Relaxed structures: In0.5625Ga0.4375As/In0.3125Al0.6875As on In0.375Al0.625As(001)

Each layer is strained to the substrate's lattice, and an alloy is one quasirandom cell.

A superlattice of the two layers (Al15As48Ga11In22), relaxed in r2SCAN:
96
Lattice="8.235 0 0 0 8.235 0 0 0 35.1882" pbc="T T T"
Ga 4.115 4.157 0.832
In 8.232 4.151 0.809
In 8.23 8.191 0.822
In 4.118 8.201 0.868
As 6.088 4.12 2.308
As 2.145 4.22 2.275
As 2.044 8.13 2.427
As 6.186 0.006 2.462
In 2.069 2.109 3.807
Ga 6.162 2.116 3.772
Ga 2.071 6.119 3.792
Ga 6.163 6.127 3.757
As 8.223 6.072 5.136
As 8.117 2.165 5.246
As 4.128 6.086 5.155
As 4.234 2.155 5.267
Ga 4.158 4.159 6.668
Ga 8.192 4.156 6.665
In 4.158 8.202 6.682
In 8.186 8.201 6.682
As 2.058 4.126 7.982
As 6.176 4.225 8.11
As 2.064 0.01 8.194
As 6.161 8.133 8.32
In 2.081 2.133 9.681
In 6.16 2.12 9.687
In 2.079 6.119 9.677
Ga 6.164 6.117 9.682
As 8.13 6.155 11.116
As 0.002 2.062 11.235
As 4.23 6.061 11.189
As 4.122 2.178 11.31
Ga 4.167 4.158 12.741
In 4.159 8.2 12.708
In 8.197 4.148 12.755
In 8.184 8.188 12.755
As 2.164 4.223 14.147
As 6.08 4.12 14.294
As 2.078 8.124 14.255
As 6.143 0.003 14.4
In 2.097 2.092 15.661
Ga 6.126 2.095 15.727
Ga 2.101 6.135 15.657
Ga 6.132 6.144 15.716
As 0.026 6.147 16.983
As 8.152 2.077 17.092
As 4.089 6.073 17.125
As 4.19 2.158 17.233
In 0.017 8.194 18.602
In 4.1 8.2 18.648
In 0.015 4.15 18.656
Al 4.106 4.148 18.662
As 6.081 4.232 20.104
As 2.155 4.117 20.187
As 6.19 8.128 20.173
As 2.046 0.002 20.258
Al 2.07 2.072 21.6
In 6.165 2.077 21.585
Al 2.071 6.164 21.591
Al 6.165 6.164 21.585
As 4.131 6.178 22.974
As 8.222 6.162 22.956
As 0.094 2.065 23.064
As 4.022 2.057 23.084
Al 4.121 4.147 24.381
Al 8.231 4.144 24.379
Al 4.12 8.204 24.386
Al 8.232 8.202 24.383
As 2.058 4.226 25.704
As 2.068 8.127 25.727
As 6.177 4.115 25.769
As 6.164 8.234 25.791
In 2.077 2.071 27.177
Al 6.162 2.071 27.18
Al 2.072 6.163 27.175
Al 6.163 6.162 27.171
As 0.01 6.182 28.494
As 8.138 2.047 28.609
As 4.107 6.077 28.564
As 4.218 2.154 28.678
In 0.009 4.151 30.126
Al 4.117 4.15 30.103
In 4.114 8.2 30.105
In 0.012 8.196 30.155
As 2.169 4.119 31.63
As 6.072 4.23 31.566
As 6.154 8.129 31.692
As 2.092 0.003 31.756
Al 2.104 2.094 33.072
In 6.136 2.097 33.079
Al 2.101 6.145 33.063
Al 6.139 6.141 33.072
As 8.23 6.163 34.351
As 0.105 2.061 34.469
As 4.127 6.089 34.494
As 4.016 2.151 34.61
